Relaxed structures: amorphous Hf82La13Si5 oxide

A learned potential made each cell by melting and quenching, and DFT then relaxed it at 0 K.

A cell of the glass, with its volume free (Hf28La6O67Si), relaxed in r2SCAN+rVV10:
102
Lattice="11.0736 0 0 0 11.0736 0 0 0 11.0736" pbc="T T T"
O 8.705 1.113 0.112
O 1.824 4.368 0.329
Hf 7.09 10.706 0.39
O 6.459 5.824 0.475
O 10.638 8.681 0.621
O 6.049 8.903 0.585
O 2.506 8.584 0.68
Hf 2.254 6.607 0.802
O 5.27 0.485 0.919
O 8.705 3.971 0.884
O 8.77 6.98 0.936
Hf 4.801 4.727 1.147
O 0.381 6.358 1.321
Hf 1.081 9.997 1.335
O 10.905 2.33 1.364
Hf 2.087 2.568 1.414
Hf 10.75 4.426 1.503
O 2.217 0.589 1.795
O 8.066 10.381 2.101
Hf 9.326 1.131 2.212
O 3.772 3.231 2.234
Hf 7.898 5.384 2.235
O 3.596 6.077 2.162
Hf 9.262 8.663 2.2
O 10.503 10.5 2.34
O 6.023 4.494 2.758
O 7.726 2.122 2.89
O 1.186 3.722 3.026
O 9.712 5.085 3.002
La 4.011 10.885 2.992
O 2.059 9.329 3.142
O 7.678 7.18 3.283
O 10.337 8.053 3.675
O 10.092 1.447 4.136
Hf 6.448 2.919 4.148
La 3.481 5.089 4.233
O 5.616 1.015 4.308
O 2.184 1.136 4.516
Hf 0.674 2.5 4.542
O 7.66 4.618 4.538
Hf 0.973 8.461 4.531
O 5.345 9.61 4.643
O 1.591 6.471 4.663
O 7.89 10.755 4.897
Hf 7.088 6.543 5.122
Si 6.296 10.838 5.14
O 5.12 6.658 5.214
O 4.681 3.411 5.345
O 0.118 10.178 5.283
O 10.404 3.768 5.711
Hf 9.54 0.148 5.879
O 1.849 3.733 5.851
Hf 0.244 5.633 5.866
O 7.29 2.488 6.045
O 9.282 6.1 6.104
O 2.411 9.108 6.074
Hf 1.776 11.052 6.117
O 0.243 1.423 6.467
Hf 8.405 4.131 6.461
O 0.148 7.62 6.508
O 7.353 7.968 6.491
La 4.934 8.44 6.737
O 6.022 10.956 6.76
Hf 3.587 3.037 6.98
O 6.933 5.292 7.008
O 9.383 9.648 7.17
O 2.867 1.159 7.29
Hf 9.153 7.711 7.432
O 8.836 0.991 7.624
Hf 0.168 3.113 7.646
O 0.797 5.225 7.74
Hf 6.886 1.416 7.873
O 3.72 4.841 7.964
Hf 1.345 8.392 7.97
O 1.127 10.382 8.074
O 9.498 3.875 8.171
O 5.065 2.41 8.26
O 3.223 8.021 8.345
O 1.972 3.06 8.609
La 5.864 4.954 9.019
O 10.628 8.257 8.971
O 5.871 7.541 9.149
O 7.454 2.976 9.2
Hf 1.927 0.954 9.274
O 10.87 1.933 9.318
Hf 2.225 4.989 9.349
O 8.622 6.81 9.254
La 9.918 10.615 9.407
O 3.688 11.051 9.488
O 6.455 0.385 9.598
O 1.351 6.776 9.895
Hf 9.202 3.05 10.174
La 4.199 8.946 10.238
Hf 4.833 1.525 10.301
O 8.218 9.362 10.415
O 10.453 4.803 10.464
Hf 10.38 6.904 10.541
O 3.753 5.846 10.579
Hf 7.206 7.567 10.63
O 0.936 10.883 10.611
O 2.883 2.004 10.72
O 5.189 3.427 10.794
